Relaxed point defects in ScAl3N4 (Cm)

Each is one defect in a periodic cell, named by the atoms that it adds and removes. Nearby atoms may have rearranged, and its site needn't be the most stable one. Unless it was free, the lattice is the bulk crystal's, which may come from another functional.

Cd in place of one Al atom (Al26CdN36Sc9, charge -1), relaxed in r2SCAN:
72
Lattice="0 -9.616 0 8.8604 0 4.8886 -8.485 -4.808 4.9066" pbc="T T T"
Sc 0.014 -9.615 0.017
N 0.064 -8 1.218
N 0.063 -4.809 1.204
N 0.064 -1.615 1.218
Al 1.776 -7.971 2.007
Al 1.756 -4.807 2.014
Al 1.776 -1.643 2.01
Al -1.426 -7.995 2.338
Al -1.425 -1.62 2.338
Al -1.372 -4.807 2.386
N -1.539 -9.615 3.226
N 4.521 -8.022 3.374
N -1.278 -6.415 3.389
N 4.506 -4.809 3.398
N -1.277 -3.199 3.389
N 4.524 -1.597 3.371
N 1.424 -7.775 3.812
N 1.425 -1.837 3.814
N -4.533 -9.616 3.892
N -4.503 -6.404 3.891
N 7.015 -6.425 3.917
N 1.236 -4.806 3.862
N -4.503 -3.212 3.892
N 7.016 -3.19 3.918
Al -5.413 -11.222 4.404
Cd 0.366 -9.613 4.445
Al -5.413 -8.011 4.404
Al 6.118 -8.019 4.387
Al 0.359 -6.386 4.383
Al -5.425 -4.809 4.403
Al 6.12 -4.807 4.409
Al 0.36 -3.227 4.384
Al 6.119 -1.595 4.387
Sc -2.707 -9.613 4.887
Sc 3.116 -8.009 4.906
Sc -2.682 -6.415 4.899
Sc 3.044 -4.809 4.869
Sc -2.682 -3.202 4.9
Sc 3.119 -1.614 4.905
N -2.634 -11.219 6.119
N 3.138 -9.619 6.141
N -2.632 -8.011 6.12
N 3.136 -6.386 6.118
N -2.635 -4.809 6.113
N 3.137 -3.233 6.119
N -5.772 -11.2 6.309
N -5.772 -8.031 6.309
N 5.719 -7.987 6.287
N -0.022 -6.411 6.34
N -5.804 -4.808 6.327
N 5.771 -4.81 6.339
N -0.022 -3.201 6.34
N 5.719 -1.631 6.288
N -0.049 -9.615 6.659
Al 4.857 -9.617 6.94
Al 4.817 -6.397 6.916
Al -0.951 -4.806 6.934
Al 4.819 -3.222 6.917
Al -0.968 -11.219 6.98
Al -0.966 -8.011 6.981
Al -4.08 -11.22 7.285
Al 1.719 -9.618 7.342
Al -4.079 -8.015 7.284
Al 1.7 -6.409 7.285
Al -4.087 -4.808 7.276
Al 1.7 -3.21 7.285
N 1.833 -11.248 8.321
N 1.833 -7.987 8.321
N 1.805 -4.809 8.305
N -1.433 -4.807 8.794
Sc 0.377 -11.219 9.778
Sc 0.378 -8.012 9.78

Cd in place of one Al atom (Al26CdN36Sc9, charge +1, atomic moments summing to 1.5 μB), loosely relaxed in r2SCAN:
72
Lattice="0 -9.616 0 8.8604 0 4.8886 -8.485 -4.808 4.9066" pbc="T T T"
Sc -0.009 -9.617 0.029
N 0.056 -8.011 1.218
N 0.065 -4.811 1.216
N 0.055 -1.611 1.218
Al 1.752 -8.009 2.01
Al 1.758 -4.81 2.019
Al 1.751 -1.61 2.009
Al 4.33 -9.615 2.446
Al -1.383 -8.02 2.395
Al -1.375 -4.811 2.383
Al -1.384 -1.604 2.395
N -1.277 -9.62 3.408
N 4.495 -8.003 3.416
N -1.272 -6.411 3.401
N 4.521 -4.809 3.386
N -1.274 -3.213 3.402
N 4.491 -1.613 3.415
N 1.281 -8.038 3.846
N 1.275 -1.584 3.846
N -4.517 -9.616 3.907
N -4.544 -6.404 3.892
N 7.037 -6.418 3.884
N 1.27 -4.811 3.875
N -4.545 -3.214 3.892
N 6.913 -9.615 4.141
Al 0.382 -6.441 4.323
Al 0.379 -3.184 4.321
Al -5.428 -11.211 4.42
Al 0.355 -9.617 4.377
Al -5.428 -8.021 4.421
Al -5.448 -4.81 4.407
Al 6.132 -4.807 4.4
Al 6.079 -7.969 4.47
Al 6.078 -1.647 4.469
Sc -2.718 -12.797 4.869
Sc -8.479 -11.219 4.907
Sc 3.065 -11.22 4.903
Sc -2.7 -9.615 4.901
Sc -8.48 -8.02 4.907
Sc 3.068 -8.016 4.903
Sc -2.715 -6.43 4.869
Sc 3.098 -4.808 4.88
N -2.643 -11.229 6.117
N 3.14 -9.618 6.117
N -2.643 -8 6.117
N 3.175 -6.404 6.101
N -2.813 -4.806 6.088
N 3.176 -3.215 6.101
N 0.146 -12.58 6.224
N 0.145 -6.651 6.222
N -5.795 -11.22 6.341
N 0 -9.618 6.327
N -5.796 -8.015 6.341
N -5.819 -4.81 6.326
N 5.778 -4.81 6.332
N 5.752 -7.998 6.383
N 5.75 -1.618 6.382
Al -0.969 -11.175 6.938
Al 4.825 -9.616 6.942
Al -0.968 -8.055 6.934
Al 4.839 -6.4 6.933
Al 4.838 -3.22 6.933
Cd -0.846 -4.816 7.017
Al -4.088 -11.22 7.292
Al 1.713 -9.616 7.295
Al -4.087 -8.013 7.292
Al 1.769 -6.448 7.282
Al 1.771 -3.171 7.286
N 1.819 -11.209 8.311
N 1.818 -8.023 8.311
N 1.753 -4.811 8.26
N -1.448 -8.006 8.787

Cd in place of one Al atom (Al26CdN36Sc9, atomic moments summing to 0.7 μB), loosely relaxed in r2SCAN:
72
Lattice="0 -9.616 0 8.8604 0 4.8886 -8.485 -4.808 4.9066" pbc="T T T"
N 0.07 -8 1.204
N 0.061 -4.809 1.208
N 0.069 -1.614 1.204
Al 1.779 -7.974 1.984
Al 1.754 -4.807 2.016
Al 1.779 -1.641 1.986
Al -1.401 -7.957 2.321
Al -1.403 -1.66 2.32
Al -1.378 -4.809 2.383
N -1.466 -9.616 3.213
N 4.516 -8.018 3.381
N -1.282 -6.411 3.396
N 4.508 -4.808 3.398
N -1.281 -3.206 3.395
N 4.518 -1.598 3.38
N 1.382 -7.785 3.795
N 1.386 -1.829 3.797
N -4.502 -9.616 3.885
N 7.046 -9.615 3.889
N -4.506 -6.405 3.893
N 7.014 -6.427 3.926
N 1.249 -4.807 3.87
N -4.505 -3.211 3.894
N 7.014 -3.187 3.926
Al -5.408 -11.221 4.402
Al -5.408 -8.011 4.403
Al 6.121 -8.023 4.392
Al 0.347 -6.371 4.394
Al -5.424 -4.808 4.402
Al 6.12 -4.807 4.412
Al 0.349 -3.244 4.392
Al 6.121 -1.592 4.392
Cd 0.415 -9.617 4.49
Sc -2.693 -9.616 4.914
Sc 3.105 -7.996 4.892
Sc -2.692 -6.41 4.904
Sc -8.47 -4.807 4.904
Sc 3.061 -4.81 4.876
Sc -2.691 -3.206 4.904
Sc 3.109 -1.623 4.893
N -2.636 -11.216 6.121
N 3.099 -9.617 6.11
N -2.637 -8.016 6.122
N 3.141 -6.397 6.116
N -2.635 -4.808 6.12
N 3.141 -3.224 6.115
N -5.769 -11.196 6.31
N -5.77 -8.034 6.31
N 5.726 -8.008 6.312
N -0.022 -6.414 6.342
N -5.802 -4.807 6.329
N 5.767 -4.808 6.341
N -0.022 -3.201 6.341
N 5.725 -1.608 6.311
N -0.073 -9.615 6.653
Al 4.809 -9.616 6.917
Al 4.819 -6.396 6.927
Al -0.95 -4.807 6.939
Al 4.82 -3.221 6.927
Al -0.976 -11.231 6.992
Al -0.976 -8 6.992
Al -4.081 -11.216 7.289
Al 1.705 -9.616 7.344
Al -4.082 -8.017 7.289
Al 1.704 -6.411 7.286
Al -4.086 -4.808 7.28
Al 1.704 -3.207 7.285
N 1.838 -11.239 8.314
N 1.837 -7.995 8.316
N 1.811 -4.809 8.297
Sc 0.382 -11.212 9.773
Sc 0.382 -8.019 9.775
